Relaxed structures from a DFT study of an adatom of S on free-standing monolayer SnS (puckered)

They can include metastable forms and reference structures, such as a clean host or a free molecule. Learned potentials proposed many of the starting structures, and made any amorphous part.

A slab (S51Sn50, charge +2), relaxed in rev-vdW-DF2:
101
Lattice="20.2639 0 0 0 21.2164 0 0 0 19" pbc="T T F"
S 17.909 2.915 6.982
Sn 12.137 0.041 7.144
Sn 4.045 0.114 7.093
Sn 8.082 0.081 7.1
Sn 0.036 0.188 7.128
Sn 16.159 0.225 7.133
Sn 4.012 4.274 7.093
Sn 8.075 4.288 7.121
Sn 20.179 4.462 7.107
Sn 4.045 8.535 7.116
Sn 8.015 8.522 7.091
Sn 11.969 8.719 7.138
Sn 20.247 12.734 7.113
Sn 4.014 12.76 7.076
Sn 8.039 12.847 7.101
Sn 12.216 12.791 7.082
Sn 16.214 12.751 7.113
Sn 4.046 17.043 7.105
Sn 8.131 17.044 7.061
Sn 16.191 16.99 7.088
Sn 20.251 16.991 7.069
Sn 12.171 17.074 7.13
Sn 12.1 4.384 7.183
Sn 0.035 8.535 7.195
Sn 16.335 8.491 7.186
S 10.25 10.868 7.424
S 6.107 15.189 7.413
S 1.952 2.51 7.507
S 6.057 2.485 7.508
S 10.148 2.521 7.533
S 14.659 6.27 7.521
S 6.062 6.711 7.514
S 10.096 6.788 7.516
S 2.004 10.936 7.52
S 18.227 10.938 7.547
S 6.063 11.029 7.489
S 14.191 10.982 7.515
S 14.211 15.235 7.532
S 18.231 15.216 7.515
S 1.984 15.253 7.501
S 10.151 15.258 7.468
S 6.058 19.501 7.467
S 10.151 19.492 7.491
S 14.212 19.522 7.541
S 1.947 19.551 7.466
S 18.206 19.591 7.547
S 2.046 6.76 7.551
S 14.258 2.631 7.673
S 18.235 6.668 7.716
Sn 16.18 4.285 7.922
S 8.089 17.356 9.637
S 0.019 0.402 9.684
S 3.999 0.38 9.677
S 8.098 0.38 9.679
S 12.169 0.382 9.723
S 16.137 0.418 9.715
S 0.002 4.606 9.72
S 4.045 4.595 9.671
S 8.101 4.609 9.699
S 12.229 8.773 9.689
S 16.203 8.842 9.749
S 4.081 8.873 9.689
S 8.085 8.898 9.664
S 0.008 13.065 9.687
S 4.047 13.134 9.652
S 8.167 13.069 9.66
S 12.145 13.113 9.662
S 16.204 13.066 9.695
S 16.223 17.34 9.71
S 4.032 17.364 9.66
S 12.174 17.376 9.703
S 20.24 17.361 9.689
S 12.147 4.676 9.758
S 0.02 8.86 9.762
Sn 18.225 18.808 9.865
Sn 10.118 10.651 10.031
Sn 6.098 14.933 10.001
Sn 10.149 14.946 10.047
Sn 6.064 19.169 10.044
Sn 6.05 2.163 10.089
Sn 10.078 2.197 10.103
Sn 1.972 2.275 10.092
Sn 2.028 6.377 10.13
Sn 6.054 6.396 10.092
Sn 10.091 6.447 10.11
Sn 14.202 10.647 10.096
Sn 2.06 10.651 10.111
Sn 6.068 10.68 10.082
Sn 18.241 10.655 10.135
Sn 14.148 14.845 10.102
Sn 18.237 14.81 10.097
Sn 2.046 14.871 10.079
Sn 10.116 19.139 10.076
Sn 2.032 19.311 10.072
Sn 14.161 19.263 10.129
Sn 14.203 6.441 10.168
Sn 14.125 2.164 10.269
S 16.316 4.558 10.334
Sn 18.402 6.439 10.322
Sn 18.222 1.041 11.233
S 18.226 19.796 12.018

A slab (S51Sn50, charge +1, net moment 1 μB), relaxed in r2SCAN+rVV10:
101
Lattice="19.7938 0 0 0 21.7673 0 0 0 19" pbc="T T F"
Sn 3.98 0.032 7.125
Sn 7.918 0.023 7.128
Sn 11.857 0.028 7.118
Sn 0.041 0.163 7.091
Sn 15.798 0.162 7.085
Sn 0.011 17.387 7.137
Sn 15.817 17.384 7.133
Sn 3.956 4.391 7.182
Sn 7.921 4.365 7.174
Sn 11.884 4.386 7.171
Sn 3.953 8.695 7.189
Sn 7.916 8.692 7.182
Sn 11.88 8.692 7.181
Sn 15.84 8.656 7.189
Sn 19.789 8.656 7.192
Sn 11.875 13.048 7.174
Sn 15.834 13.023 7.176
Sn 19.79 13.026 7.18
Sn 3.953 13.052 7.181
Sn 7.914 13.088 7.192
Sn 7.915 17.422 7.151
Sn 3.951 17.463 7.177
Sn 11.878 17.458 7.172
Sn 15.922 4.342 7.309
Sn 19.711 4.345 7.316
S 1.96 20.103 7.539
S 13.879 20.101 7.532
S 17.815 20.167 7.538
S 1.948 2.648 7.599
S 5.929 2.641 7.601
S 9.912 2.637 7.598
S 13.893 2.645 7.591
S 17.82 2.664 7.642
S 1.975 6.952 7.645
S 5.933 6.958 7.622
S 9.899 6.956 7.62
S 13.861 6.952 7.64
S 1.975 11.306 7.614
S 5.937 11.34 7.611
S 9.889 11.338 7.609
S 13.856 11.302 7.609
S 17.813 11.305 7.625
S 1.956 15.708 7.629
S 5.914 15.704 7.595
S 9.913 15.701 7.593
S 13.872 15.704 7.624
S 17.812 15.684 7.606
S 5.938 20.053 7.563
S 9.895 20.05 7.56
S 17.816 6.902 7.681
S 0.084 0.43 9.626
S 15.76 0.441 9.618
S 3.937 0.465 9.668
S 7.92 0.456 9.665
S 11.906 0.459 9.661
S 3.945 4.783 9.72
S 7.921 4.782 9.715
S 11.894 4.78 9.709
S 3.967 9.15 9.72
S 7.915 9.141 9.713
S 11.864 9.148 9.712
S 15.836 9.124 9.717
S 19.79 9.125 9.721
S 0 13.48 9.716
S 3.949 13.514 9.716
S 7.914 13.546 9.721
S 11.88 13.509 9.709
S 15.828 13.479 9.712
S 3.925 17.934 9.696
S 7.915 17.875 9.684
S 11.907 17.933 9.69
S 15.832 17.916 9.7
S 19.79 17.918 9.704
S 0.004 4.786 9.838
S 15.833 4.785 9.83
Sn 17.81 19.362 9.834
Sn 1.969 2.244 10.143
Sn 5.946 2.185 10.131
Sn 9.899 2.181 10.129
Sn 13.871 2.247 10.137
Sn 1.977 10.862 10.149
Sn 5.942 10.881 10.145
Sn 9.891 10.879 10.143
Sn 13.853 10.861 10.144
Sn 17.81 15.179 10.141
Sn 5.932 15.282 10.131
Sn 9.899 15.28 10.129
Sn 5.937 19.622 10.102
Sn 9.896 19.621 10.1
Sn 2 19.801 10.099
Sn 13.832 19.8 10.092
Sn 1.97 6.526 10.188
Sn 5.938 6.516 10.158
Sn 9.904 6.514 10.155
Sn 13.866 6.523 10.183
Sn 17.812 6.491 10.236
Sn 17.812 10.852 10.159
Sn 1.987 15.209 10.158
Sn 13.84 15.207 10.154
Sn 17.818 1.116 11.075
S 17.807 20.45 11.915

A slab (S51Sn50, charge +1, net moment 1 μB), relaxed in rev-vdW-DF2:
101
Lattice="20.2639 0 0 0 21.2164 0 0 0 19" pbc="T T F"
Sn 16.19 0.197 7.049
Sn 4.055 0.063 7.116
Sn 8.107 0.074 7.12
Sn 12.159 0.063 7.116
Sn 0.023 0.198 7.05
Sn 4.044 4.322 7.137
Sn 8.107 4.306 7.15
Sn 12.17 4.322 7.136
Sn 0.018 17.007 7.141
Sn 8.107 17.035 7.142
Sn 16.196 17.006 7.141
Sn 0 8.499 7.163
Sn 4.041 8.538 7.162
Sn 8.107 8.538 7.153
Sn 12.172 8.538 7.161
Sn 16.213 8.499 7.162
Sn -0.001 12.763 7.185
Sn 4.059 12.785 7.173
Sn 8.107 12.829 7.196
Sn 12.154 12.784 7.173
Sn 16.215 12.763 7.185
Sn 4.047 17.074 7.169
Sn 12.167 17.074 7.168
Sn 16.32 4.237 7.264
Sn 20.158 4.237 7.265
S 2.01 2.513 7.519
S 6.072 2.512 7.513
S 10.142 2.512 7.513
S 14.204 2.513 7.518
S 2.027 6.732 7.547
S 6.081 6.736 7.526
S 10.133 6.736 7.526
S 14.187 6.732 7.547
S 2.029 10.978 7.549
S 6.082 11.011 7.543
S 10.131 11.011 7.543
S 14.184 10.977 7.548
S 6.065 15.248 7.535
S 10.148 15.248 7.535
S 2.002 19.512 7.499
S 6.08 19.483 7.498
S 10.133 19.483 7.498
S 14.211 19.512 7.498
S 18.239 19.583 7.515
S 18.239 6.694 7.596
S 18.239 10.98 7.571
S 18.239 15.231 7.558
S 2 15.259 7.581
S 14.213 15.259 7.58
S 18.239 2.484 7.688
S 0.099 0.355 9.608
S 16.115 0.356 9.607
S 4.038 0.388 9.696
S 8.107 0.395 9.693
S 12.176 0.387 9.695
S 4.043 4.611 9.709
S 8.107 4.613 9.726
S 12.171 4.611 9.708
S 0.005 8.841 9.736
S 16.209 8.841 9.735
S 4.075 8.867 9.734
S 8.107 8.858 9.726
S 12.138 8.867 9.733
S 4.037 17.404 9.732
S 8.107 17.371 9.717
S 12.177 17.403 9.732
S 0.015 4.61 9.821
S 16.198 4.61 9.82
S 0.014 13.084 9.761
S 4.049 13.121 9.751
S 8.107 13.147 9.762
S 12.165 13.121 9.75
S 16.2 13.084 9.761
S 16.246 17.404 9.755
S 20.231 17.404 9.755
Sn 18.238 18.9 9.875
Sn 2.019 2.239 10.104
Sn 6.086 2.194 10.086
Sn 10.129 2.194 10.086
Sn 14.195 2.239 10.104
Sn 1.997 6.405 10.127
Sn 6.07 6.415 10.101
Sn 10.144 6.415 10.101
Sn 14.216 6.405 10.126
Sn 2.03 10.634 10.121
Sn 14.184 10.634 10.12
Sn 18.239 10.62 10.14
Sn 6.087 10.658 10.117
Sn 10.127 10.658 10.117
Sn 18.239 14.834 10.134
Sn 2.06 14.868 10.148
Sn 14.154 14.868 10.147
Sn 6.084 14.956 10.112
Sn 10.13 14.956 10.112
Sn 6.074 19.177 10.073
Sn 10.14 19.177 10.073
Sn 2.041 19.323 10.09
Sn 14.172 19.323 10.09
Sn 18.239 6.356 10.184
Sn 18.239 1.252 10.92
S 18.238 20.037 11.951

A slab (S51Sn50), relaxed in rev-vdW-DF2:
101
Lattice="20.2639 0 0 0 21.2164 0 0 0 19" pbc="T T F"
Sn 4.065 4.28 7.148
Sn 8.106 4.295 7.149
Sn 12.147 4.281 7.148
Sn 0.044 4.412 7.068
Sn 16.167 4.411 7.068
Sn 8.106 8.536 7.143
Sn 4.049 8.556 7.132
Sn 12.163 8.555 7.132
Sn 8.106 0.039 7.166
Sn 0.001 0.053 7.199
Sn 4.041 0.091 7.201
Sn 12.17 0.092 7.201
Sn 16.21 0.053 7.199
Sn 16.221 12.731 7.212
Sn 20.254 12.731 7.212
Sn 4.03 12.775 7.182
Sn 8.106 12.789 7.169
Sn 12.182 12.775 7.182
Sn 4.05 17.023 7.199
Sn 12.161 17.023 7.199
Sn 16.213 16.998 7.217
Sn 20.261 16.999 7.217
Sn 8.106 17.07 7.197
Sn 16.326 8.421 7.26
Sn 20.151 8.421 7.259
S 2.026 2.505 7.543
S 6.086 2.487 7.541
S 10.126 2.488 7.541
S 14.186 2.505 7.543
S 2.04 6.744 7.531
S 6.077 6.744 7.521
S 10.134 6.743 7.521
S 14.172 6.743 7.532
S 6.087 10.994 7.539
S 10.125 10.994 7.539
S 18.238 2.625 7.561
S 18.238 10.946 7.63
S 2.026 10.973 7.569
S 14.185 10.973 7.569
S 2.024 15.218 7.587
S 14.187 15.217 7.588
S 18.237 15.22 7.604
S 6.068 15.262 7.567
S 10.143 15.262 7.568
S 1.98 19.517 7.614
S 6.065 19.473 7.56
S 10.146 19.473 7.561
S 14.231 19.517 7.615
S 18.237 19.48 7.601
S 18.238 6.617 7.836
S 0.165 4.579 9.608
S 16.048 4.579 9.608
S 8.106 0.37 9.733
S 4.069 4.614 9.715
S 8.105 4.631 9.711
S 12.143 4.615 9.716
S 4.063 8.855 9.701
S 8.106 8.854 9.714
S 12.149 8.854 9.701
S 4.075 13.105 9.749
S 8.106 13.117 9.738
S 12.137 13.104 9.75
S 4.046 0.405 9.757
S 12.165 0.405 9.758
S 16.264 0.453 9.806
S 20.211 0.453 9.806
S 0.025 8.826 9.813
S 16.188 8.826 9.813
S 0.007 13.08 9.781
S 16.205 13.079 9.782
S 0.01 17.332 9.789
S 16.201 17.332 9.789
S 4.039 17.373 9.771
S 8.105 17.38 9.763
S 12.173 17.373 9.772
Sn 18.237 1.987 9.946
Sn 6.075 2.176 10.117
Sn 10.136 2.176 10.117
Sn 2.04 2.333 10.142
Sn 14.172 2.333 10.143
Sn 6.093 6.431 10.091
Sn 10.119 6.431 10.091
Sn 2.053 6.456 10.106
Sn 14.159 6.456 10.106
Sn 2.003 10.624 10.14
Sn 14.209 10.624 10.14
Sn 6.073 10.652 10.104
Sn 10.139 10.651 10.105
Sn 6.084 14.903 10.132
Sn 10.128 14.903 10.133
Sn 6.086 19.192 10.131
Sn 10.125 19.191 10.132
Sn 18.238 10.561 10.2
Sn 2.031 14.865 10.154
Sn 14.181 14.864 10.154
Sn 18.237 14.852 10.169
Sn 2.055 19.117 10.172
Sn 14.156 19.117 10.173
Sn 18.237 19.078 10.169
Sn 18.238 5.723 10.634
S 18.238 3.231 11.932

A slab (S51Sn50, charge -1, net moment 1 μB), relaxed in r2SCAN+rVV10:
101
Lattice="19.7938 0 0 0 21.7673 0 0 0 19" pbc="T T F"
Sn 15.889 0.07 6.921
Sn 19.74 0.07 6.921
Sn 15.921 4.205 6.98
Sn 19.708 4.204 6.98
Sn 3.926 4.315 7.077
Sn 7.918 4.339 7.098
Sn 11.909 4.315 7.078
Sn 3.942 8.704 7.139
Sn 11.893 8.704 7.139
Sn 15.846 8.669 7.104
Sn 19.783 8.669 7.104
Sn 0.002 13.062 7.143
Sn 15.833 13.062 7.143
Sn 0.01 17.428 7.125
Sn 3.95 17.445 7.145
Sn 7.917 17.398 7.136
Sn 11.885 17.445 7.145
Sn 15.825 17.428 7.125
S 17.814 20.06 7.079
Sn 3.934 21.717 7.068
Sn 7.917 21.733 7.096
Sn 11.901 21.717 7.068
S 17.814 2.474 7.223
Sn 7.917 8.694 7.152
Sn 3.961 13.071 7.162
Sn 7.918 13.091 7.175
Sn 11.874 13.071 7.162
S 1.973 2.548 7.455
S 13.862 2.548 7.455
S 5.934 2.609 7.502
S 9.901 2.609 7.502
S 17.814 6.938 7.503
S 1.982 6.968 7.517
S 5.929 6.959 7.54
S 9.906 6.959 7.54
S 13.853 6.968 7.517
S 1.965 20.012 7.492
S 5.944 20.004 7.54
S 9.891 20.004 7.54
S 13.87 20.012 7.492
S 1.983 11.33 7.565
S 5.942 11.34 7.583
S 9.893 11.34 7.583
S 13.852 11.329 7.565
S 17.814 11.335 7.555
S 1.973 15.694 7.573
S 5.932 15.674 7.572
S 9.903 15.675 7.572
S 13.862 15.694 7.573
S 17.814 15.691 7.554
S 15.847 0.297 9.497
S 19.782 0.297 9.497
S 15.861 4.665 9.539
S 19.768 4.665 9.539
S 3.932 0.431 9.589
S 7.918 0.443 9.611
S 11.903 0.431 9.589
S 3.925 4.737 9.606
S 11.91 4.737 9.606
S 7.918 4.771 9.627
S 15.841 9.123 9.633
S 19.787 9.123 9.633
S 3.957 9.133 9.668
S 7.918 9.125 9.679
S 11.878 9.133 9.668
S 0.001 13.507 9.668
S 3.949 13.518 9.689
S 7.918 13.525 9.7
S 11.886 13.518 9.689
S 15.834 13.507 9.668
S 3.942 17.877 9.66
S 7.917 17.85 9.661
S 11.893 17.877 9.66
S 15.86 17.901 9.668
S 19.769 17.901 9.668
Sn 17.814 19.595 9.769
Sn 1.867 2.133 9.98
Sn 13.968 2.133 9.979
Sn 5.913 2.156 10.027
Sn 9.922 2.156 10.027
Sn 1.889 6.415 10.023
Sn 13.946 6.415 10.023
Sn 17.814 6.355 10.018
Sn 5.904 6.478 10.054
Sn 9.931 6.478 10.054
Sn 1.962 10.848 10.084
Sn 13.873 10.848 10.085
Sn 17.814 10.841 10.075
Sn 5.931 10.863 10.1
Sn 9.904 10.862 10.1
Sn 17.814 15.235 10.082
Sn 1.976 15.25 10.097
Sn 5.932 15.267 10.1
Sn 9.903 15.267 10.1
Sn 13.859 15.25 10.097
Sn 5.922 19.584 10.071
Sn 9.912 19.584 10.071
Sn 1.937 19.708 10.051
Sn 13.898 19.708 10.051
Sn 17.814 1.075 11.081
S 17.815 20.533 12.079

A slab (S51Sn50, charge -1, net moment 1 μB), relaxed in rev-vdW-DF2:
101
Lattice="20.2639 0 0 0 21.2164 0 0 0 19" pbc="T T F"
Sn 16.31 0.137 6.88
Sn 20.166 0.136 6.881
S 18.237 2.395 6.929
Sn 4.01 0.007 7.049
Sn 12.202 0.007 7.049
Sn 16.288 4.187 6.957
Sn 20.187 4.187 6.957
Sn 4.033 4.272 7.048
Sn 12.177 4.272 7.047
S 18.238 19.489 7.038
Sn 8.105 0.031 7.078
Sn 8.106 4.282 7.074
Sn 4.04 8.539 7.098
Sn 8.105 8.536 7.122
Sn 12.17 8.54 7.098
Sn 16.214 8.502 7.059
Sn 20.261 8.502 7.059
Sn 0.001 12.779 7.097
Sn 4.06 12.792 7.124
Sn 8.105 12.823 7.142
Sn 12.151 12.792 7.124
Sn 16.211 12.779 7.097
Sn 0.01 17.035 7.081
Sn 8.106 17.018 7.113
Sn 16.202 17.035 7.081
Sn 4.031 17.068 7.117
Sn 12.181 17.069 7.117
S 2.026 2.45 7.356
S 6.078 2.487 7.419
S 10.134 2.487 7.419
S 14.184 2.45 7.355
S 2.039 6.743 7.415
S 6.076 6.73 7.449
S 10.134 6.731 7.448
S 14.172 6.744 7.415
S 18.238 6.707 7.397
S 2.007 19.449 7.43
S 14.204 19.448 7.431
S 2.033 10.983 7.464
S 6.087 10.998 7.489
S 10.124 10.998 7.489
S 14.178 10.984 7.464
S 18.237 10.985 7.45
S 2.019 15.233 7.474
S 6.073 15.227 7.489
S 10.139 15.227 7.489
S 14.192 15.233 7.474
S 18.238 15.226 7.453
S 6.08 19.45 7.459
S 10.131 19.45 7.459
S 16.265 0.277 9.482
S 20.21 0.276 9.483
S 4.019 0.373 9.608
S 8.106 0.377 9.634
S 12.192 0.372 9.608
S 16.24 4.509 9.552
S 20.235 4.509 9.552
S 4.017 4.569 9.616
S 8.106 4.601 9.642
S 12.194 4.57 9.615
S 16.216 8.831 9.626
S 20.259 8.831 9.626
S 4.055 8.848 9.666
S 8.105 8.84 9.69
S 12.156 8.848 9.666
S 0.002 13.097 9.662
S 4.039 13.114 9.691
S 8.106 13.122 9.708
S 12.172 13.114 9.691
S 16.209 13.098 9.662
S 4.034 17.362 9.678
S 8.106 17.353 9.679
S 12.178 17.362 9.678
S 16.246 17.373 9.668
S 20.23 17.373 9.668
Sn 18.239 19.124 9.766
Sn 1.917 2.155 9.919
Sn 14.294 2.154 9.918
Sn 6.052 2.158 9.983
Sn 10.16 2.158 9.983
Sn 1.934 6.318 9.969
Sn 14.277 6.319 9.968
Sn 18.237 6.256 9.962
Sn 6.048 6.377 10.005
Sn 10.163 6.378 10.004
Sn 2.012 10.622 10.024
Sn 6.072 10.643 10.047
Sn 10.139 10.643 10.046
Sn 14.199 10.621 10.024
Sn 18.238 10.612 10.01
Sn 2.024 14.906 10.037
Sn 14.188 14.907 10.036
Sn 18.238 14.888 10.022
Sn 6.058 19.148 10.027
Sn 10.154 19.148 10.026
Sn 1.973 19.23 10.017
Sn 14.239 19.23 10.018
Sn 6.073 14.928 10.052
Sn 10.139 14.928 10.052
Sn 18.237 1.155 11.064
S 18.237 20.072 12.12

A slab (S51Sn50, charge -2), relaxed in rev-vdW-DF2:
101
Lattice="20.2639 0 0 0 21.2164 0 0 0 19" pbc="T T F"
S 18.237 19.43 6.738
Sn 16.356 0.054 6.77
Sn 20.119 0.054 6.77
S 18.238 2.354 6.767
Sn 16.285 4.141 6.81
Sn 20.19 4.141 6.81
Sn 8.106 0.019 6.95
Sn 4.019 4.258 6.922
Sn 8.106 4.279 6.935
Sn 12.192 4.258 6.922
Sn 16.222 8.501 6.93
Sn 20.253 8.501 6.93
Sn 3.996 21.2 6.933
Sn 12.215 21.2 6.933
Sn 4.034 8.534 6.958
Sn 8.106 8.543 6.975
Sn 12.177 8.534 6.958
Sn 4.046 12.795 6.99
Sn 8.105 12.783 6.988
Sn 12.165 12.795 6.99
Sn 16.216 12.808 6.994
Sn 20.259 12.808 6.994
Sn 4.023 17.036 6.99
Sn 8.106 16.992 6.983
Sn 12.188 17.036 6.99
Sn 16.218 17.071 7.046
Sn 20.257 17.071 7.046
S 2.028 2.433 7.234
S 14.183 2.433 7.234
S 6.077 2.488 7.28
S 10.134 2.488 7.28
S 2.025 6.737 7.271
S 6.061 6.729 7.297
S 10.15 6.729 7.297
S 14.186 6.737 7.271
S 18.237 6.704 7.257
S 2.015 10.993 7.329
S 6.091 10.96 7.328
S 10.12 10.96 7.328
S 14.197 10.993 7.329
S 18.237 10.997 7.329
S 2.055 15.193 7.348
S 14.156 15.193 7.348
S 2.027 19.407 7.328
S 6.086 19.444 7.329
S 10.125 19.444 7.329
S 14.184 19.407 7.329
S 6.088 15.201 7.352
S 10.123 15.201 7.352
S 18.238 15.237 7.374
S 16.29 0.252 9.39
S 20.185 0.252 9.389
S 16.246 4.489 9.399
S 20.229 4.489 9.399
S 4.029 0.37 9.482
S 8.106 0.38 9.5
S 12.182 0.37 9.482
S 4.016 4.571 9.483
S 8.106 4.613 9.494
S 12.195 4.571 9.483
S 4.039 8.843 9.521
S 8.105 8.819 9.537
S 12.172 8.843 9.521
S 16.22 8.833 9.494
S 20.255 8.833 9.494
S 4.068 13.07 9.547
S 12.143 13.07 9.547
S 8.106 17.343 9.544
S 0.002 13.109 9.557
S 8.106 13.075 9.552
S 16.21 13.109 9.557
S 0.073 17.271 9.625
S 4.069 17.329 9.55
S 12.142 17.329 9.55
S 16.138 17.271 9.625
Sn 1.888 2.109 9.793
Sn 14.323 2.109 9.794
Sn 6.044 2.155 9.841
Sn 10.167 2.155 9.841
Sn 18.237 6.232 9.815
Sn 1.928 6.302 9.819
Sn 14.283 6.302 9.819
Sn 6.048 6.389 9.851
Sn 10.163 6.389 9.851
Sn 2.01 10.629 9.885
Sn 6.066 10.644 9.887
Sn 10.145 10.644 9.887
Sn 14.201 10.629 9.885
Sn 18.237 10.614 9.88
Sn 2.005 14.943 9.921
Sn 6.066 14.88 9.91
Sn 10.145 14.88 9.91
Sn 14.206 14.943 9.921
Sn 18.238 14.91 9.932
Sn 6.067 19.131 9.892
Sn 10.145 19.131 9.892
Sn 1.979 19.165 9.914
Sn 14.232 19.165 9.914
Sn 18.238 19.231 9.863
Sn 18.238 1.241 11.02
S 18.238 20.315 12.262
